Relaxed structures: P-3m1 PtSe2(0001) on P-3m1 La2O2S(01-11)

13 cells of PtSe2(0001) on 5 of La2O2S(01-11), with [4-510] along [10-1-1]; the film is strained by +3.1% and −2.8% in the plane and +0.1% along its normal. The learned potential PET-MAD placed the film on the substrate, for up to three pairs of terminations. DFT then relaxed up to 6 Å on each side of the interface, with the rest of the substrate held and the rest of the film rigid, and the same atoms of each slab alone.

The strained slab of P-3m1 PtSe2(0001) alone (39 Pt and 78 Se atoms), relaxed in r2SCAN+rVV10:
117
Lattice="6.0636 7.7653 0 -14.1485 7.7653 0 0 0 26.88" pbc="T T F"
Se -4.021 3.607 6.854
Se -0.445 4.205 6.853
Se 3.131 4.802 6.854
Se -9.929 5.996 6.853
Se -6.354 6.594 6.854
Se -2.777 7.192 6.854
Se 0.799 7.788 6.854
Se 4.375 8.386 6.855
Se -12.262 8.983 6.854
Se -8.686 9.581 6.854
Se -5.11 10.178 6.854
Se -1.534 10.774 6.853
Se -7.442 13.164 6.853
Pt -2.044 2.774 8.163
Pt 1.531 3.37 8.162
Pt -7.952 5.162 8.162
Pt -4.376 5.76 8.163
Pt -0.801 6.358 8.162
Pt 2.776 6.954 8.162
Pt -10.284 8.148 8.162
Pt -6.709 8.747 8.162
Pt -3.133 9.344 8.162
Pt 0.443 9.941 8.162
Pt -9.041 11.733 8.162
Pt -5.465 12.331 8.161
Pt -7.796 15.317 8.163
Se -0.069 1.937 9.449
Se -5.978 4.326 9.449
Se -2.4 4.925 9.449
Se 1.175 5.521 9.448
Se 4.75 6.119 9.448
Se -8.309 7.313 9.448
Se -4.734 7.911 9.448
Se -1.158 8.509 9.448
Se 2.421 9.107 9.447
Se -10.641 10.3 9.448
Se -7.065 10.898 9.448
Se -3.49 11.495 9.448
Se -11.885 6.716 9.45
Se -3.991 3.416 12.136
Se -0.415 4.013 12.136
Se 3.161 4.61 12.136
Se -9.899 5.805 12.136
Se -6.323 6.402 12.136
Se -2.747 7 12.136
Se 0.829 7.597 12.136
Se 4.405 8.194 12.136
Se -12.231 8.792 12.136
Se -8.655 9.389 12.136
Se -5.079 9.986 12.136
Se -1.503 10.584 12.136
Se -7.412 12.973 12.136
Pt -2.015 2.587 13.44
Pt 1.561 3.184 13.44
Pt -7.924 4.976 13.44
Pt -4.348 5.574 13.44
Pt -0.772 6.171 13.44
Pt 2.804 6.768 13.44
Pt -10.256 7.963 13.44
Pt -6.68 8.56 13.44
Pt -3.104 9.158 13.44
Pt 0.472 9.755 13.44
Pt -9.012 11.547 13.44
Pt -5.436 12.144 13.44
Pt -7.768 15.131 13.44
Se -0.04 1.759 14.743
Se -5.948 4.148 14.743
Se -2.372 4.745 14.743
Se 1.204 5.343 14.743
Se -11.856 6.538 14.743
Se -8.28 7.135 14.743
Se -4.704 7.732 14.743
Se -1.128 8.329 14.743
Se 2.448 8.927 14.743
Se -10.612 10.121 14.743
Se -7.036 10.719 14.743
Se -3.46 11.316 14.743
Se -9.368 13.705 14.743
Se -3.962 3.241 17.433
Se -0.386 3.838 17.433
Se 3.19 4.436 17.433
Se -9.87 5.63 17.433
Se -6.294 6.228 17.433
Se -2.718 6.825 17.433
Se 0.858 7.422 17.433
Se 4.434 8.02 17.433
Se -12.202 8.617 17.433
Se -8.626 9.214 17.433
Se -5.05 9.812 17.433
Se -1.474 10.409 17.433
Se -7.382 12.798 17.433
Pt -1.987 2.405 18.719
Pt 1.589 3.003 18.719
Pt -7.895 4.795 18.719
Pt -4.319 5.392 18.719
Pt -0.743 5.989 18.719
Pt 2.833 6.587 18.719
Pt -10.227 7.781 18.719
Pt -6.651 8.379 18.719
Pt -3.075 8.976 18.719
Pt 0.501 9.573 18.719
Pt -8.983 11.365 18.719
Pt -5.407 11.963 18.719
Pt -7.74 14.949 18.719
Se -0.009 1.572 20.027
Se -5.918 3.961 20.027
Se -2.342 4.559 20.027
Se 1.234 5.156 20.027
Se -8.25 6.948 20.027
Se -4.674 7.545 20.027
Se -1.098 8.142 20.027
Se 2.478 8.74 20.027
Se -10.582 9.934 20.027
Se -7.006 10.532 20.027
Se -3.43 11.129 20.027
Se -9.338 13.518 20.027
Se -5.762 14.116 20.027
